Relaxed structures: Fm-3m Mg2Ge(110) on R-3m LiRhO2(10-14)

3 cells of Mg2Ge(110) on 5 of LiRhO2(10-14), with [001] along [3-2-1-1]; the film is strained by +4.2% and −0.6% in the plane and −0.6% along its normal. The learned potential PET-MAD placed the film on the substrate, for up to three pairs of terminations. DFT then relaxed up to 6 Å on each side of the interface, with the rest of the substrate held and the rest of the film rigid, and the same atoms of each slab alone.

The interface (30 Ge, 45 Li, 60 Mg, 90 O and 45 Rh atoms), relaxed in r2SCAN+rVV10:
270
Lattice="3.0343 5.8283 0 -12.1373 5.8283 0 0 0 53.76" pbc="T T F"
Rh -3.039 1.934 7.362
Rh -0.005 1.934 7.362
O -4.556 3.357 7.423
O -1.521 3.357 7.423
O 1.513 3.357 7.423
Li -9.107 4.983 7.407
Li -6.072 4.983 7.407
Li -3.038 4.983 7.407
Li -0.004 4.983 7.407
O -10.624 6.414 7.407
O -7.59 6.414 7.407
O -4.555 6.414 7.407
O -1.521 6.414 7.407
O 1.513 6.414 7.407
Rh -9.107 7.762 7.362
Rh -6.073 7.762 7.362
Rh -3.039 7.762 7.362
O -7.59 9.185 7.423
O -4.556 9.185 7.423
Li -9.107 10.811 7.407
O -3.035 2.118 9.339
O 0 2.118 9.339
O -9.103 7.946 9.339
O -6.069 7.946 9.339
O -3.035 7.946 9.339
Li -10.632 6.385 9.405
Li -7.598 6.385 9.405
Li -4.563 6.385 9.405
Li -1.529 6.385 9.405
Li 1.505 6.385 9.405
Rh -4.552 3.495 9.463
Rh -1.518 3.495 9.463
Rh 1.516 3.495 9.463
O -9.103 4.878 9.525
O -6.069 4.878 9.525
O -3.034 4.878 9.525
O 0 4.878 9.525
Rh -7.587 9.323 9.463
Rh -4.552 9.323 9.463
O -9.103 10.707 9.525
O -7.584 3.695 11.55
O -4.55 3.695 11.55
O -1.516 3.695 11.55
O 1.519 3.695 11.55
O -7.584 9.523 11.55
Li -3.048 2.197 11.629
Li -0.013 2.197 11.629
Rh -9.103 5.09 11.564
Rh -6.068 5.09 11.564
Rh -3.034 5.09 11.564
Rh 0 5.09 11.564
O -10.619 6.488 11.597
O -7.584 6.488 11.597
O -4.55 6.488 11.597
O -1.516 6.488 11.597
O 1.519 6.488 11.597
Li -9.116 8.025 11.629
Li -6.082 8.025 11.629
Li -3.048 8.025 11.629
Rh -9.103 10.919 11.564
O -9.103 5.278 13.607
O -6.069 5.278 13.607
O -3.034 5.278 13.607
O 0 5.278 13.607
O -9.103 11.107 13.607
Rh -1.517 0.844 13.654
O -3.034 2.237 13.702
O 0 2.237 13.702
Li -7.586 3.758 13.654
Li -4.551 3.758 13.654
Li -1.517 3.758 13.654
Li 1.517 3.758 13.654
Rh -10.62 6.672 13.654
Rh -7.586 6.672 13.654
Rh -4.551 6.672 13.654
Rh -1.517 6.672 13.654
O -9.103 8.066 13.702
O -6.069 8.066 13.702
O -3.034 8.066 13.702
Li -7.586 9.586 13.654
O -1.517 1.03 15.707
O -10.62 6.858 15.707
O -7.586 6.858 15.707
O -4.551 6.858 15.707
O -1.517 6.858 15.707
Rh -3.034 2.424 15.754
Rh 0 2.424 15.754
O -7.586 3.817 15.802
O -4.551 3.817 15.802
O -1.517 3.817 15.802
O 1.517 3.817 15.802
Li -9.103 5.338 15.754
Li -6.069 5.338 15.754
Li -3.034 5.338 15.754
Li 0 5.338 15.754
Rh -9.103 8.252 15.754
Rh -6.069 8.252 15.754
Rh -3.034 8.252 15.754
O -7.586 9.646 15.802
Li -9.103 11.166 15.754
O -3.034 2.61 17.807
O 0 2.61 17.807
O -9.103 8.438 17.807
O -6.069 8.438 17.807
O -3.034 8.438 17.807
Li -1.517 1.089 17.854
Rh -7.586 4.003 17.854
Rh -4.551 4.003 17.854
Rh -1.517 4.003 17.854
Rh 1.517 4.003 17.854
O -9.103 5.397 17.902
O -6.069 5.397 17.902
O -3.034 5.397 17.902
O 0 5.397 17.902
Li -10.62 6.917 17.854
Li -7.586 6.917 17.854
Li -4.551 6.917 17.854
Li -1.517 6.917 17.854
Rh -7.586 9.832 17.854
O -9.103 11.225 17.902
Li -3.12 2.598 19.916
O -7.576 4.185 19.895
O -4.537 4.171 19.915
O -1.527 4.196 19.871
O 1.496 4.188 19.882
Rh -9.099 5.572 19.936
Rh -0.008 5.581 19.945
Li -9.041 8.409 19.877
O -7.58 10.017 19.893
Rh -9.107 11.394 19.949
O -1.517 1.149 20.029
Li 0.011 2.615 19.956
Rh -6.052 5.563 19.997
Rh -3.044 5.581 19.98
O -7.555 6.945 19.963
O -10.639 6.952 19.991
O -1.528 6.974 19.981
Li -6.08 8.45 20.002
Li -3.003 8.488 20.025
O -4.554 6.964 20.189
Li -1.723 3.965 21.72
Li 1.765 3.989 21.77
O -9.101 8.463 21.837
Li -7.588 4.037 21.919
O -9.113 5.717 21.959
O -3 5.718 22.039
O -0.027 5.729 21.974
Rh -7.593 7.132 22.046
Li -7.595 9.841 22.028
O -9.113 11.506 22.001
Rh -1.521 1.25 22.095
O -3.008 2.666 22.128
O -6.065 5.712 22.078
Rh -10.618 7.118 22.053
Rh -1.527 7.152 22.058
O -0.016 2.731 22.179
Li -4.573 4.184 22.222
Rh -4.545 7.157 22.23
O -6.07 8.498 22.165
O -3.052 8.54 22.163
Li -0.038 4.424 23.299
Li -9.331 5.592 23.835
Li -9.052 11.374 23.886
Li -2.655 5.425 23.962
Li -6.233 6.028 24.014
O -7.718 7.181 24.024
O -1.562 7.176 24.024
O -1.546 1.101 24.141
O -10.521 7.073 24.112
O -4.209 4.228 24.325
Rh -9.144 8.553 24.337
O -7.76 10.055 24.291
Rh -2.992 2.567 24.394
O -4.513 7.491 24.486
Rh 0.022 2.381 24.579
Rh -5.784 2.907 24.558
O 1.334 4.036 24.586
O -1.401 3.929 24.678
Rh -6.153 8.884 24.657
O -6.542 4.75 25.366
Mg 0.793 5.673 25.563
Ge -8.222 4.635 26.131
Mg -4.778 4.891 26.127
Mg -8.166 9.972 26.247
Mg -9.534 7.178 26.369
Mg -4.239 7.875 26.405
Ge -4.189 2.319 26.541
Mg -1.491 3.316 26.544
Ge -0.001 0.948 26.697
Mg -7.477 6.027 28.516
Mg 2.035 5.18 28.627
Ge -4.733 6.451 28.565
Mg -1.949 6.816 28.646
Mg -6.004 8.952 28.611
Mg -3.463 3.997 28.721
Ge -0.656 4.542 28.736
Ge -8.688 8.553 28.653
Mg 0.706 2.266 28.811
Ge -8.229 4.576 30.838
Mg -3.945 7.955 30.839
Ge -0.139 0.669 30.916
Ge -4.236 2.595 30.892
Mg -1.436 3.075 30.905
Mg -5.501 5.04 30.877
Mg 0.097 6.007 30.901
Mg -9.454 7.015 30.881
Mg -7.973 9.932 30.877
Mg 0.609 2.132 33.117
Mg -3.436 4.074 33.117
Ge -0.658 4.563 33.117
Mg 2.119 5.051 33.118
Mg -7.482 6.017 33.117
Ge -4.704 6.506 33.117
Mg -1.927 6.994 33.118
Ge -8.75 8.449 33.117
Mg -5.973 8.937 33.118
Ge -0.153 0.678 35.346
Ge -4.198 2.62 35.346
Mg -1.421 3.109 35.347
Ge -8.244 4.563 35.346
Mg -5.467 5.051 35.347
Mg 0.104 6.017 35.346
Mg -9.513 6.994 35.347
Mg -3.942 7.96 35.346
Mg -7.988 9.903 35.346
Mg 0.609 2.132 37.575
Mg -3.436 4.074 37.575
Ge -0.658 4.563 37.575
Mg 2.119 5.051 37.576
Mg -7.482 6.017 37.575
Ge -4.704 6.506 37.575
Mg -1.927 6.994 37.576
Ge -8.75 8.449 37.575
Mg -5.973 8.937 37.576
Ge -0.153 0.678 39.804
Ge -4.198 2.62 39.804
Mg -1.421 3.109 39.805
Ge -8.244 4.563 39.804
Mg -5.467 5.051 39.805
Mg 0.104 6.017 39.804
Mg -9.513 6.994 39.805
Mg -3.942 7.96 39.804
Mg -7.988 9.903 39.804
Mg 0.609 2.132 42.033
Mg -3.436 4.074 42.033
Ge -0.658 4.563 42.033
Mg 2.119 5.051 42.034
Mg -7.482 6.017 42.033
Ge -4.704 6.506 42.033
Mg -1.927 6.994 42.034
Ge -8.75 8.449 42.033
Mg -5.973 8.937 42.034
Ge -0.154 0.678 44.33
Ge -4.2 2.621 44.33
Mg -1.407 3.124 44.276
Ge -8.246 4.564 44.33
Mg -5.453 5.067 44.276
Mg 0.088 6.001 44.276
Mg -9.498 7.009 44.276
Mg -3.958 7.944 44.276
Mg -8.004 9.887 44.276
Mg 0.705 2.272 46.403
Mg -3.341 4.215 46.403
Mg 2.022 4.915 46.409
Mg -7.387 6.158 46.403
Mg -2.023 6.858 46.409
Mg -6.069 8.8 46.409
Ge -0.658 4.564 46.485
Ge -4.704 6.507 46.485
Ge -8.75 8.45 46.485

The strained slab of Fm-3m Mg2Ge(110) alone (30 Ge and 60 Mg atoms), relaxed in r2SCAN+rVV10:
90
Lattice="3.0343 5.8283 0 -12.1373 5.8283 0 0 0 33.6" pbc="T T F"
Ge -0.146 0.657 6.748
Ge -4.192 2.6 6.748
Ge -8.237 4.542 6.748
Mg -1.506 2.952 6.856
Mg -5.552 4.895 6.856
Mg 0.204 6.133 6.857
Mg -9.598 6.838 6.856
Mg -3.842 8.076 6.857
Mg -7.888 10.018 6.857
Ge -0.651 4.542 8.93
Ge -4.697 6.485 8.93
Ge -8.743 8.428 8.93
Mg 0.6 2.091 8.984
Mg -3.446 4.033 8.984
Mg 2.143 5.051 8.984
Mg -7.492 5.976 8.984
Mg -1.902 6.993 8.984
Mg -5.948 8.936 8.984
Ge -0.146 0.656 11.249
Ge -4.191 2.598 11.249
Mg -1.423 3.077 11.212
Ge -8.237 4.541 11.249
Mg -5.468 5.019 11.212
Mg 0.12 6.006 11.213
Mg -9.514 6.962 11.212
Mg -3.926 7.949 11.213
Mg -7.972 9.892 11.213
Mg 0.617 2.109 13.446
Mg -3.429 4.052 13.446
Ge -0.651 4.54 13.447
Mg 2.126 5.029 13.447
Mg -7.475 5.995 13.446
Ge -4.697 6.483 13.447
Mg -1.92 6.972 13.447
Ge -8.743 8.426 13.447
Mg -5.966 8.914 13.447
Ge -0.145 0.655 15.675
Ge -4.191 2.598 15.675
Mg -1.414 3.086 15.676
Ge -8.237 4.54 15.675
Mg -5.46 5.029 15.676
Mg 0.111 5.994 15.675
Mg -9.506 6.972 15.676
Mg -3.935 7.937 15.675
Mg -7.981 9.88 15.675
Mg 0.617 2.109 17.904
Mg -3.429 4.052 17.904
Ge -0.651 4.54 17.904
Mg 2.126 5.029 17.905
Mg -7.475 5.995 17.904
Ge -4.697 6.483 17.904
Mg -1.92 6.972 17.905
Ge -8.743 8.426 17.904
Mg -5.966 8.914 17.905
Ge -0.145 0.655 20.133
Ge -4.191 2.598 20.133
Mg -1.414 3.086 20.134
Ge -8.237 4.54 20.133
Mg -5.46 5.029 20.134
Mg 0.111 5.994 20.133
Mg -9.506 6.972 20.134
Mg -3.935 7.937 20.133
Mg -7.981 9.88 20.133
Mg 0.617 2.109 22.362
Mg -3.429 4.052 22.362
Ge -0.651 4.54 22.362
Mg 2.126 5.029 22.363
Mg -7.475 5.995 22.362
Ge -4.697 6.483 22.362
Mg -1.92 6.972 22.363
Ge -8.743 8.426 22.362
Mg -5.966 8.914 22.363
Mg -1.4 3.101 24.605
Mg -5.445 5.044 24.605
Mg 0.095 5.979 24.606
Mg -9.491 6.987 24.605
Mg -3.951 7.921 24.606
Mg -7.996 9.864 24.606
Ge -0.147 0.656 24.659
Ge -4.193 2.599 24.659
Ge -8.239 4.541 24.659
Mg 0.712 2.25 26.732
Mg -3.334 4.192 26.732
Mg 2.029 4.892 26.738
Mg -7.38 6.135 26.732
Mg -2.016 6.835 26.738
Mg -6.062 8.778 26.738
Ge -0.651 4.542 26.814
Ge -4.697 6.484 26.814
Ge -8.743 8.427 26.814
